Relaxed point defects in CsAuSnSe3 (C2/m)

Each is one defect in a periodic cell, named by the atoms that it adds and removes. Nearby atoms may have rearranged, and its site needn't be the most stable one. Unless it was free, the lattice is the bulk crystal's, which may come from another functional.

Cs in place of one Se atom (Au8Cs9Se23Sn8, charge +2, atomic moments summing to 0.7 μB), relaxed in r2SCAN+rVV10:
48
Lattice="2.8724 7.816 -7.1071 2.8724 -7.816 -7.1071 -11.3702 0 -7.3092" pbc="T T T"
Se -2.348 -2.182 -16.595
Se -2.371 2.191 -16.558
Se -6.114 -3.865 -16.436
Se -6.12 3.894 -16.429
Cs -5.582 0.009 -16.226
Sn -1.316 0.003 -15.716
Se 1.265 -0.01 -15.71
Au -8.437 -6.21 -14.521
Au -1.419 -2.442 -14.32
Au -1.409 2.443 -14.299
Cs -4.305 -3.648 -12.594
Cs -4.296 3.646 -12.571
Cs 2.967 0.006 -12.466
Se -7.275 -6.096 -12.403
Se -7.334 -1.664 -12.428
Se -3.845 0.005 -12.376
Se -7.317 1.689 -12.417
Se -7.325 6.141 -12.431
Se -0.393 -2.308 -12.122
Se -0.355 2.264 -12.117
Sn -8.399 3.909 -11.854
Sn -8.403 -3.885 -11.848
Sn -1.39 -0.013 -11.555
Sn 2.832 -3.832 -9.994
Sn 2.825 3.839 -9.991
Sn -4.416 -0.004 -9.834
Cs -8.769 0.028 -9.508
Se 1.915 6.185 -9.467
Se 1.833 -6.1 -9.367
Se 1.692 -1.675 -9.343
Se 1.682 1.691 -9.317
Se -5.596 -2.148 -9.185
Se -5.565 2.15 -9.162
Se -1.965 -0.009 -9.024
Cs -1.336 -3.878 -8.697
Cs -1.335 3.876 -8.698
Au 2.91 -1.618 -7.257
Au 2.902 6.264 -7.251
Au 2.914 1.631 -7.239
Au -4.429 -2.217 -7.057
Au -4.392 2.174 -7.036
Cs 0.044 0.008 -5.83
Cs -6.887 -0.001 -5.508
Se 0.532 -3.965 -5.401
Se 0.536 3.943 -5.404
Se -3.367 -2.319 -4.902
Se -3.342 2.262 -4.874
Sn -3.141 -0.04 -3.681

Au in place of one Se atom (Au9Cs8Se23Sn8, charge +1), relaxed in r2SCAN+rVV10:
48
Lattice="2.8724 7.816 -7.1071 2.8724 -7.816 -7.1071 -11.3702 0 -7.3092" pbc="T T T"
Au -4.493 1.169 -18.827
Sn -1.369 -0.188 -17.193
Se -2.698 1.975 -16.925
Se -2.514 -2.323 -16.513
Se -6.111 3.851 -16.397
Se -6.011 -3.556 -16.207
Se 1.008 -0.002 -16.24
Cs -5.751 0.12 -15.554
Au -1.749 2.064 -14.647
Au -1.382 -2.346 -14.377
Au -8.395 6.488 -14.411
Au -8.465 -6.114 -14.036
Cs -4.133 -4.035 -12.743
Cs 2.668 0.114 -12.569
Cs -4.149 3.859 -12.619
Se -0.537 2.176 -12.541
Se -7.257 -2.057 -12.351
Se -3.931 -0.15 -12.424
Se -7.093 6.417 -12.373
Se -7.375 2.075 -12.319
Se -0.283 -2.242 -12.226
Sn -8.514 -4.228 -11.885
Sn -1.455 -0.054 -11.734
Sn -8.432 4.273 -11.633
Sn -4.327 -0.134 -9.848
Sn 2.796 4.004 -9.807
Sn 2.878 -3.679 -9.643
Se -5.353 -2.388 -9.302
Cs -8.495 -0.039 -9.257
Se -1.848 0.012 -9.168
Se 1.592 1.85 -9.213
Se -5.406 2.073 -9.229
Se 1.768 6.255 -9.188
Se 1.58 -1.577 -9.131
Se 2.014 -5.986 -9.004
Cs -1.381 3.959 -8.882
Cs -1.338 -3.972 -8.836
Au -4.164 -2.392 -7.197
Au -4.117 2.187 -7.178
Au 2.726 1.965 -7.068
Au 2.81 -1.75 -7.049
Cs 0.032 0.061 -5.563
Se -6.481 -0.123 -5.483
Se 0.365 -3.876 -5.255
Se -2.96 -2.247 -5.094
Se 0.5 4.209 -5.107
Se -2.947 2.182 -5.045
Sn -4.061 -0.034 -4.544

Au in place of one Se atom (Au9Cs8Se23Sn8, charge -1), loosely relaxed in r2SCAN+rVV10:
48
Lattice="2.8724 7.816 -7.1071 2.8724 -7.816 -7.1071 -11.3702 0 -7.3092" pbc="T T T"
Se -4.527 -1.105 -19.236
Au -4.313 1.44 -18.964
Sn -1.448 -0.151 -17.21
Se -2.615 2.08 -16.878
Se -2.612 -2.267 -16.498
Se 0.964 -0.02 -16.296
Se -6.045 3.788 -16.318
Se -6.046 -3.899 -16.149
Cs -5.715 -0.084 -15.763
Au -1.656 2.223 -14.612
Au -1.402 -2.321 -14.401
Au -8.446 6.487 -14.309
Au -8.413 -6.098 -14.121
Cs -4.348 -3.871 -12.817
Cs -4.45 3.839 -12.782
Se -3.86 -0.083 -12.503
Se -0.474 2.235 -12.488
Cs 2.869 0.026 -12.406
Se -0.223 -2.206 -12.287
Se -7.466 1.46 -12.27
Se -7.514 -1.526 -12.234
Sn -8.31 -3.976 -11.886
Sn -1.392 -0.021 -11.767
Sn -8.168 3.987 -11.698
Sn -4.336 -0.067 -9.949
Sn 2.953 -3.852 -9.752
Sn 2.907 3.923 -9.772
Se -5.428 -2.279 -9.353
Se 1.696 -1.702 -9.255
Se -5.404 2.147 -9.345
Se -1.863 0.016 -9.211
Se 1.631 1.793 -9.241
Se 1.847 6.155 -9.156
Se 1.838 -6.016 -8.986
Cs -8.537 0.026 -8.973
Cs -1.264 -3.913 -8.738
Cs -1.256 3.981 -8.743
Au -4.227 -2.359 -7.249
Au -4.209 2.26 -7.24
Au 2.735 -1.578 -7.074
Au 2.751 1.629 -7.086
Se -6.572 -0.139 -5.5
Se 0.468 -3.936 -5.202
Se -2.979 -2.207 -5.165
Cs 0.102 0.074 -5.206
Se -3.057 2.204 -5.1
Se 0.585 3.96 -5.148
Sn -4.142 -0.027 -4.608

Au in place of one Se atom (Au9Cs8Se23Sn8, charge -3), loosely relaxed in r2SCAN+rVV10:
48
Lattice="2.8724 7.816 -7.1071 2.8724 -7.816 -7.1071 -11.3702 0 -7.3092" pbc="T T T"
Se -4.465 -1.112 -19.412
Au -4.154 1.384 -18.947
Sn -1.341 0.139 -16.688
Se -3.382 2.352 -16.567
Se -2.613 -2.225 -16.522
Se -6.078 3.715 -16.372
Se -5.994 -3.864 -16.174
Se 1.487 -0.17 -16.105
Cs -5.779 -0.153 -15.822
Au -1.723 2.279 -14.722
Au -1.447 -2.359 -14.409
Au -8.295 -6.12 -14.099
Cs -4.399 4.054 -12.824
Cs -4.352 -3.91 -12.726
Se -0.387 2.177 -12.665
Se -3.855 0 -12.572
Cs 2.829 0.006 -12.52
Se -0.296 -2.261 -12.264
Se -7.529 1.39 -12.269
Se -7.583 -1.63 -12.225
Sn -8.396 -4.094 -11.944
Sn -1.385 -0.014 -11.844
Sn -8.1 3.975 -11.724
Sn -4.298 0.016 -9.998
Sn 3.012 -3.867 -9.787
Sn 2.844 3.964 -9.78
Se -5.313 -2.241 -9.446
Se -5.279 2.276 -9.391
Se 1.711 -1.734 -9.29
Se -1.807 0.058 -9.277
Se 1.583 1.778 -9.268
Se 1.572 6.102 -9.156
Se 1.969 -6.04 -8.996
Cs -1.379 3.923 -8.893
Cs -1.21 -4.052 -8.752
Cs -8.355 0.008 -8.841
Au -4.2 -2.322 -7.3
Au -4.176 2.25 -7.219
Au 2.689 -1.618 -7.078
Au 2.697 1.575 -7.102
Au 2.84 6.506 -7.106
Se 0.384 -4.005 -5.264
Se -6.562 0.077 -5.25
Se -3.051 -2.222 -5.175
Cs 0.08 -0.015 -5.156
Se 0.634 3.97 -5.185
Se -2.993 2.131 -5.093
Sn -4.153 -0.045 -4.418

Au in place of one Se atom (Au9Cs8Se23Sn8, charge -2, atomic moments summing to 0.7 μB), loosely relaxed in r2SCAN+rVV10:
48
Lattice="2.8724 7.816 -7.1071 2.8724 -7.816 -7.1071 -11.3702 0 -7.3092" pbc="T T T"
Se -4.493 -1.172 -19.335
Au -4.251 1.366 -18.984
Sn -1.418 0.075 -16.855
Se -3.063 2.302 -16.769
Se -2.669 -2.203 -16.487
Se -6.077 3.761 -16.361
Se -6.024 -3.876 -16.155
Se 1.262 -0.07 -16.154
Cs -5.747 -0.094 -15.792
Au -1.682 2.148 -14.713
Au -1.468 -2.348 -14.393
Au -8.477 6.459 -14.379
Au -8.366 -6.133 -14.129
Cs -4.364 -3.864 -12.757
Cs -4.41 4.004 -12.82
Se -0.345 2.123 -12.669
Cs 2.847 -0.053 -12.5
Se -3.844 0.01 -12.534
Se -0.302 -2.286 -12.261
Se -7.469 1.406 -12.265
Se -7.561 -1.598 -12.236
Sn -8.349 -4.067 -11.923
Sn -1.372 -0.036 -11.818
Sn -8.127 3.952 -11.694
Sn -4.301 0.047 -9.968
Sn 2.982 -3.87 -9.768
Sn 2.864 3.917 -9.788
Se -5.344 -2.197 -9.417
Se -5.306 2.292 -9.364
Se 1.716 -1.719 -9.293
Se -1.81 0.095 -9.262
Se 1.6 1.777 -9.231
Se 1.732 6.12 -9.183
Se 1.891 -6.031 -9
Cs -8.431 0.047 -8.887
Cs -1.24 -3.964 -8.752
Cs -1.328 3.979 -8.802
Au -4.229 -2.292 -7.274
Au -4.17 2.263 -7.216
Au 2.723 -1.612 -7.094
Au 2.736 1.595 -7.082
Se -6.592 0.047 -5.297
Se 0.418 -4.015 -5.229
Cs 0.092 -0.01 -5.18
Se 0.626 3.919 -5.161
Se -3.082 -2.246 -5.141
Se -2.982 2.12 -5.098
Sn -4.166 -0.04 -4.476

Au in place of one Cs atom (Au9Cs7Se24Sn8, charge +2), loosely relaxed in r2SCAN+rVV10:
48
Lattice="2.8724 7.816 -7.1071 2.8724 -7.816 -7.1071 -11.3702 0 -7.3092" pbc="T T T"
Au -4.014 0.017 -17.782
Sn -1.068 -0.031 -17.11
Se -2.829 -1.905 -16.556
Se -2.728 1.93 -16.614
Se -6.175 -3.841 -16.166
Se 1.271 0.027 -16.211
Se -6.183 3.878 -16.163
Au -1.696 -1.729 -14.416
Au -8.494 -1.619 -14.377
Au -1.695 1.852 -14.419
Cs -4.128 -3.834 -12.711
Cs -4.169 3.781 -12.613
Se -7.255 -5.993 -12.386
Se -0.374 -2.142 -12.416
Se -3.925 -0.04 -12.368
Se -0.415 2.163 -12.374
Se -7.251 6.03 -12.399
Se -7.266 -1.779 -12.305
Se -7.318 1.796 -12.303
Cs 2.797 0.016 -12.226
Sn -1.47 -0.007 -11.586
Sn -8.533 3.855 -11.557
Sn -8.522 -3.813 -11.547
Sn -4.421 -0.056 -9.825
Sn 2.729 -3.845 -9.672
Sn 2.722 3.859 -9.682
Se 1.697 -6.134 -9.195
Se -5.486 -2.296 -9.234
Se -5.517 2.166 -9.234
Se 1.685 6.14 -9.197
Se 1.557 -1.691 -9.102
Se -1.95 -0.026 -9.057
Se 1.527 1.714 -9.116
Cs -8.571 -0.013 -9.02
Cs -1.376 -3.926 -8.641
Cs -1.402 3.949 -8.614
Au -4.26 -2.34 -7.155
Au -4.244 2.22 -7.185
Au 2.828 1.666 -7.069
Au 2.763 -6.313 -7.042
Au 2.756 6.341 -7.05
Se -6.373 -0.039 -5.396
Cs 0.084 -0.016 -5.442
Se 0.459 -3.966 -5.11
Se -2.999 -2.318 -5.084
Se -2.951 2.268 -5.133
Se 0.444 3.993 -5.106
Sn -3.895 -0.008 -4.588

Au in place of one Cs atom (Au9Cs7Se24Sn8, charge +1, atomic moments summing to 0.8 μB), relaxed in r2SCAN+rVV10:
48
Lattice="2.8724 7.816 -7.1071 2.8724 -7.816 -7.1071 -11.3702 0 -7.3092" pbc="T T T"
Au -4.106 -0.003 -17.694
Sn -1.2 -0.026 -17.083
Se -2.751 -2.01 -16.498
Se -2.667 2.014 -16.519
Se -6.179 -3.894 -16.218
Se 1.168 0.009 -16.194
Se -6.184 3.939 -16.206
Au -1.61 -2.006 -14.353
Au -1.573 2.075 -14.353
Cs -4.208 -3.827 -12.673
Cs -4.238 3.774 -12.65
Se -7.272 -5.976 -12.35
Se -3.85 -0.029 -12.378
Se -7.273 5.993 -12.388
Se -0.309 -2.179 -12.311
Se -7.315 -1.708 -12.31
Se -7.361 1.708 -12.294
Se -0.328 2.195 -12.273
Cs 2.884 0.011 -12.228
Sn -8.518 -3.801 -11.606
Sn -1.397 -0.003 -11.589
Sn -8.528 3.83 -11.622
Sn -4.369 -0.028 -9.84
Sn 2.732 -3.881 -9.719
Sn 2.728 3.89 -9.72
Se -5.453 -2.259 -9.26
Se -5.455 2.205 -9.275
Se 1.67 -6.137 -9.188
Se 1.578 -1.712 -9.151
Se 1.561 1.725 -9.152
Se 1.649 6.137 -9.206
Se -1.91 -0.018 -9.05
Cs -8.532 0.007 -8.97
Cs -1.395 -3.93 -8.713
Cs -1.413 3.94 -8.691
Au -4.258 -2.341 -7.162
Au -4.251 2.277 -7.184
Au 2.787 -6.259 -7.051
Au 2.87 -1.609 -7.106
Au 2.839 1.629 -7.097
Au 2.772 6.283 -7.077
Se -6.46 -0.037 -5.378
Cs 0.037 -0.008 -5.442
Se 0.444 -3.938 -5.152
Se 0.43 3.947 -5.154
Se -3.029 -2.285 -5.074
Se -3.025 2.264 -5.094
Sn -3.997 -0.007 -4.55

Au in place of one Sn atom (Au9Cs8Se24Sn7, charge -3), loosely relaxed in r2SCAN+rVV10:
48
Lattice="2.8724 7.816 -7.1071 2.8724 -7.816 -7.1071 -11.3702 0 -7.3092" pbc="T T T"
Au -1.754 0.011 -16.904
Se -2.568 -2.299 -16.453
Se -2.539 2.328 -16.418
Se -6.048 -3.777 -16.259
Se -6.101 3.914 -16.291
Se 1.114 0.013 -16.13
Cs -5.323 0.052 -15.93
Au -8.466 6.191 -14.453
Au -8.492 -1.62 -14.411
Au -8.46 1.609 -14.38
Au -1.448 -2.301 -14.32
Au -1.404 2.307 -14.292
Cs 2.697 -0.05 -12.782
Cs -4.142 -4.096 -12.629
Cs -4.14 4.074 -12.645
Se -3.761 0.014 -12.461
Se -7.314 -6.128 -12.299
Se -7.28 -1.715 -12.311
Se -7.277 6.132 -12.344
Se -0.294 -2.229 -12.175
Se -7.318 1.729 -12.244
Se -0.245 2.204 -12.148
Sn -8.392 -3.915 -11.712
Sn -8.396 3.96 -11.689
Sn -1.36 -0.005 -11.587
Sn -4.427 0.007 -9.875
Sn 2.819 3.89 -9.801
Sn 2.836 -3.939 -9.717
Se -5.235 -2.448 -9.451
Se -5.209 2.468 -9.457
Se 1.708 6.089 -9.251
Se 1.617 -6.105 -9.182
Se 1.634 -1.763 -9.18
Se 1.753 1.672 -9.2
Se -1.896 -0.017 -9.067
Cs -1.55 -4.04 -9.041
Cs -1.51 4.057 -9.017
Cs -8.234 0.033 -8.78
Au -4.197 -2.332 -7.258
Au -4.175 2.342 -7.267
Au 2.85 -6.211 -7.094
Cs -0.156 -0.008 -5.576
Se -6.642 -0.004 -5.542
Se 0.52 -3.928 -5.227
Se 0.512 3.888 -5.174
Se -3.133 -2.139 -5.088
Se -3.117 2.134 -5.097
Sn -4.409 0.003 -4.415

Au in place of one Sn atom (Au9Cs8Se24Sn7, charge -1), loosely relaxed in r2SCAN+rVV10:
48
Lattice="2.8724 7.816 -7.1071 2.8724 -7.816 -7.1071 -11.3702 0 -7.3092" pbc="T T T"
Au -1.617 0.001 -16.852
Se -6.111 -3.888 -16.299
Se -6.103 3.922 -16.3
Cs -5.364 -0.006 -16.097
Se 0.912 -0.029 -15.982
Au -1.252 -2.388 -14.369
Au -8.466 -1.588 -14.438
Au -8.467 1.598 -14.415
Au -1.227 2.396 -14.376
Cs -4.203 -3.889 -12.777
Cs 2.768 -0.001 -12.659
Cs -4.191 3.892 -12.741
Se -3.78 -0.004 -12.474
Se -7.342 -6.094 -12.286
Se -7.329 -1.677 -12.305
Se -7.329 1.694 -12.282
Se -7.309 6.099 -12.31
Se -0.301 -2.245 -12.141
Se -0.303 2.248 -12.137
Sn -8.432 -3.882 -11.736
Sn -8.425 3.906 -11.73
Sn -1.343 -0.001 -11.631
Sn -4.36 -0.011 -9.922
Sn 2.806 -3.907 -9.809
Sn 2.808 3.906 -9.799
Se -4.856 -5.387 -9.55
Se -4.924 5.397 -9.531
Se -5.433 -2.235 -9.346
Se -5.414 2.219 -9.342
Se 1.717 -6.121 -9.229
Se 1.743 -1.676 -9.25
Se 1.744 1.679 -9.229
Se 1.692 6.109 -9.222
Se -1.91 -0.01 -9.092
Cs -1.353 -3.89 -8.919
Cs -1.378 3.885 -8.917
Cs -8.437 0.011 -8.839
Au -4.318 -2.217 -7.191
Au -4.302 2.211 -7.186
Au 2.858 -6.184 -7.095
Au 2.864 6.187 -7.104
Cs -0.156 -0.008 -5.51
Se -6.869 0.02 -5.259
Se 0.478 -3.89 -5.233
Se 0.488 3.888 -5.239
Se -3.262 -2.124 -5.019
Se -3.241 2.129 -5.014
Sn -4.499 0.005 -4.314

Au in place of one Sn atom (Au9Cs8Se24Sn7, charge -2, atomic moments summing to 0.7 μB), loosely relaxed in r2SCAN+rVV10:
48
Lattice="2.8724 7.816 -7.1071 2.8724 -7.816 -7.1071 -11.3702 0 -7.3092" pbc="T T T"
Au -1.748 -0.018 -16.902
Se -2.495 -2.334 -16.463
Se -2.445 2.314 -16.475
Se -6.093 -3.858 -16.291
Se -6.092 3.926 -16.296
Se 0.98 -0.022 -16.056
Cs -5.404 0.024 -16.005
Au -8.492 -6.189 -14.421
Au -8.478 -1.602 -14.426
Au -8.469 1.609 -14.398
Au -8.476 6.197 -14.441
Au -1.397 -2.333 -14.322
Au -1.371 2.322 -14.323
Cs -4.167 -4.013 -12.668
Cs 2.752 -0.017 -12.735
Cs -4.15 4.03 -12.645
Se -3.732 0.009 -12.486
Se -7.33 -6.111 -12.297
Se -7.296 -1.694 -12.311
Se -7.306 1.717 -12.274
Se -7.301 6.13 -12.324
Se -0.26 -2.237 -12.175
Se -0.245 2.227 -12.168
Sn -8.407 -3.896 -11.727
Sn -8.402 3.933 -11.719
Sn -1.319 -0.004 -11.615
Sn -4.363 -0.002 -9.919
Sn 2.82 -3.914 -9.793
Sn 2.821 3.904 -9.8
Se -5.228 -2.382 -9.442
Se -5.22 2.38 -9.432
Se 1.7 -6.111 -9.227
Se 1.697 -1.715 -9.222
Se 1.733 1.695 -9.209
Se 1.703 6.102 -9.24
Se -1.868 -0.015 -9.089
Cs -1.474 -3.999 -8.974
Cs -1.469 3.981 -8.962
Cs -8.264 0.028 -8.793
Au -4.224 -2.282 -7.234
Au -4.214 2.279 -7.227
Cs -0.16 -0.011 -5.542
Se -6.751 0.018 -5.374
Se 0.503 -3.907 -5.232
Se 0.508 3.895 -5.227
Se -3.201 -2.136 -5.046
Se -3.181 2.129 -5.044
Sn -4.447 0 -4.344

Sn in place of one Se atom (Au8Cs8Se23Sn9, charge -2), loosely relaxed in r2SCAN+rVV10:
48
Lattice="2.8724 7.816 -7.1071 2.8724 -7.816 -7.1071 -11.3702 0 -7.3092" pbc="T T T"
Sn -1.572 0.155 -17.107
Se -6.071 -3.666 -16.534
Se -2.665 -2.067 -16.338
Se 0.885 -0.128 -16.244
Se -6.142 3.914 -16.222
Se -2.678 2.284 -16.14
Cs -5.665 0.071 -15.918
Au -8.448 -6.213 -14.36
Au -7.947 6.302 -14.437
Au -1.449 -2.246 -14.26
Au -1.294 2.19 -14.172
Cs -4.432 -3.596 -12.816
Cs 2.81 -0.243 -12.815
Se -6.17 6.335 -12.739
Cs -3.999 3.679 -12.58
Se -7.218 1.871 -12.361
Se -7.487 -1.621 -12.259
Se -3.748 -0.006 -12.322
Se -7.412 -6.154 -12.174
Sn -8.433 4.252 -12.198
Se -0.323 -2.376 -12.114
Se -0.094 2.026 -12.083
Sn -8.465 -3.893 -11.641
Sn -1.295 -0.125 -11.507
Sn 2.88 -3.918 -9.937
Sn -4.33 0.06 -9.779
Sn 2.772 3.881 -9.705
Cs -8.543 0.369 -9.367
Se -5.323 2.357 -9.365
Se 1.646 -1.789 -9.251
Se 1.837 -6.135 -9.211
Se -5.392 -2.171 -9.191
Se 1.684 1.647 -9.195
Se -1.87 -0.037 -8.971
Cs -1.36 -4.127 -8.887
Se 1.766 6.084 -8.927
Cs -1.432 3.865 -8.742
Au -4.121 -2.385 -7.122
Au 2.785 -1.656 -7.116
Au 2.855 1.643 -7.072
Au -4.368 2.256 -7.133
Sn -7.116 0.39 -5.747
Cs -0.112 -0.027 -5.457
Se 0.233 3.711 -5.363
Se 0.455 -3.906 -5.145
Se -2.934 -2.365 -4.988
Se -3.23 1.959 -5.023
Sn -4.47 -0.316 -4.673

Sn in place of one Se atom (Au8Cs8Se23Sn9, charge -1, atomic moments summing to 0.6 μB), loosely relaxed in r2SCAN+rVV10:
48
Lattice="2.8724 7.816 -7.1071 2.8724 -7.816 -7.1071 -11.3702 0 -7.3092" pbc="T T T"
Sn -1.587 0.062 -17.089
Se -6.029 -3.645 -16.523
Se -2.67 -2.136 -16.278
Se 0.879 -0.111 -16.255
Se -6.129 3.973 -16.251
Se -2.596 2.271 -16.225
Cs -5.615 0.111 -15.967
Au -8.4 -6.143 -14.377
Au -8.49 1.63 -14.405
Au -8.114 6.222 -14.422
Au -1.426 -2.285 -14.219
Au -1.309 2.206 -14.192
Cs 2.786 -0.128 -12.818
Cs -4.36 -3.68 -12.699
Se -6.536 6.205 -12.563
Cs -4.024 3.679 -12.547
Se -7.218 1.853 -12.364
Se -7.432 -1.61 -12.308
Se -3.752 -0.032 -12.317
Se -7.354 -6.082 -12.197
Se -0.281 -2.35 -12.089
Se -0.162 2.08 -12.07
Sn -8.352 4.164 -12.055
Sn -8.451 -3.849 -11.669
Sn -1.297 -0.11 -11.5
Sn 2.9 -3.882 -9.922
Sn -4.344 0.024 -9.779
Sn 2.783 3.891 -9.739
Cs -8.601 0.264 -9.377
Se 1.681 -1.745 -9.28
Se -5.363 2.297 -9.311
Se 1.892 -6.119 -9.233
Se -5.482 -2.163 -9.202
Se 1.697 1.665 -9.204
Se -1.89 -0.067 -8.968
Se 1.733 6.093 -9.017
Cs -1.364 -4.096 -8.867
Cs -1.439 3.887 -8.792
Au 2.826 -1.622 -7.153
Au -4.215 -2.357 -7.132
Au -4.315 2.263 -7.123
Sn -7.16 0.157 -5.744
Cs -0.113 -0.053 -5.524
Se 0.41 3.825 -5.359
Se 0.472 -3.906 -5.178
Se -3.008 -2.329 -5.017
Se -3.129 2.022 -5.03
Sn -4.429 -0.206 -4.664

Sn in place of one Cs atom (Au8Cs7Se24Sn9, charge +1), relaxed in r2SCAN+rVV10:
48
Lattice="2.8724 7.816 -7.1071 2.8724 -7.816 -7.1071 -11.3702 0 -7.3092" pbc="T T T"
Sn -1.494 0.087 -17.047
Sn -5.286 -1.084 -16.773
Se -2.707 -2.144 -16.451
Se -6.021 -3.8 -16.386
Se -2.62 2.229 -16.402
Se 0.909 -0.067 -16.168
Se -6.134 4.002 -16.241
Au -8.288 -1.612 -14.491
Au -8.453 1.547 -14.458
Au -8.416 -6.187 -14.39
Au -1.582 -2.244 -14.299
Au -1.355 2.283 -14.337
Cs -4.235 3.71 -12.794
Cs -4.202 -4.02 -12.506
Cs 2.856 0.153 -12.52
Se -7.169 -1.862 -12.363
Se -3.755 -0.047 -12.431
Se -0.264 -2.234 -12.266
Se -7.346 1.468 -12.304
Se -7.297 5.977 -12.28
Se -7.412 -6.216 -12.189
Se -0.209 2.214 -12.209
Sn -8.431 3.674 -11.875
Sn -8.434 -3.945 -11.657
Sn -1.305 0.002 -11.632
Sn 2.809 -3.805 -9.858
Sn -4.283 -0.001 -9.893
Sn 2.798 3.993 -9.755
Se 1.909 -6.091 -9.259
Se -5.372 -2.206 -9.28
Se 1.889 -1.526 -9.294
Se -5.382 2.227 -9.339
Se 1.647 1.813 -9.187
Se 1.679 6.206 -9.161
Se -1.831 0.004 -9.088
Cs -8.462 -0.058 -8.953
Cs -1.302 -3.883 -8.816
Cs -1.43 3.919 -8.817
Au -4.216 -2.293 -7.159
Au -4.272 2.277 -7.189
Au 2.803 6.27 -7.025
Cs -0.023 -0.015 -5.551
Se -6.653 -0.086 -5.338
Se 0.501 3.929 -5.29
Se 0.502 -3.826 -5.185
Se -3.08 -2.25 -5.023
Se -3.15 2.191 -5.043
Sn -4.202 -0.05 -4.486

Sn in place of one Au atom (Au7Cs8Se24Sn9, charge +1), relaxed in r2SCAN+rVV10:
48
Lattice="2.8724 7.816 -7.1071 2.8724 -7.816 -7.1071 -11.3702 0 -7.3092" pbc="T T T"
Sn -1.359 0.026 -17.079
Se -2.46 -2.193 -16.561
Se -2.45 2.245 -16.522
Se -6.012 3.833 -16.401
Se -5.976 -3.651 -16.287
Se 1.077 -0.04 -16.208
Cs -5.482 0.086 -16.018
Au -1.465 -2.301 -14.364
Au -8.494 -1.565 -14.387
Au -8.45 1.688 -14.416
Au -1.41 2.262 -14.342
Se -7.055 -5.881 -12.676
Cs -4.188 3.943 -12.657
Cs -4.136 -3.792 -12.591
Se -3.942 0.086 -12.4
Se -7.257 6.225 -12.429
Se -7.284 -1.551 -12.299
Cs 2.203 -0.435 -12.272
Se -7.301 1.838 -12.292
Se -0.345 2.177 -12.174
Se -0.634 -2.354 -12.092
Sn -8.266 -3.812 -11.796
Sn -8.39 4.048 -11.736
Sn -1.513 -0.009 -11.603
Sn 2.921 3.758 -9.924
Sn -4.428 0.036 -9.836
Sn 2.943 -3.839 -9.704
Se 1.847 6.002 -9.408
Se -5.517 -2.183 -9.282
Se 2.099 -6.157 -9.179
Se 1.747 1.638 -9.227
Se -5.439 2.276 -9.243
Se 1.529 -1.854 -9.064
Se -1.969 0.004 -9.054
Cs -8.499 0.162 -8.975
Cs -1.381 3.906 -8.914
Cs -1.426 -4.041 -8.836
Au -4.252 -2.29 -7.22
Au -4.203 2.309 -7.159
Au 2.921 6.169 -7.238
Sn 2.113 -6.731 -6.579
Cs -0.008 0.029 -5.591
Se 0.67 -4.115 -5.388
Se -6.526 0.035 -5.389
Se 0.507 3.92 -5.16
Se -3.012 -2.234 -5.143
Se -2.973 2.188 -5.07
Sn -4.093 -0.021 -4.534
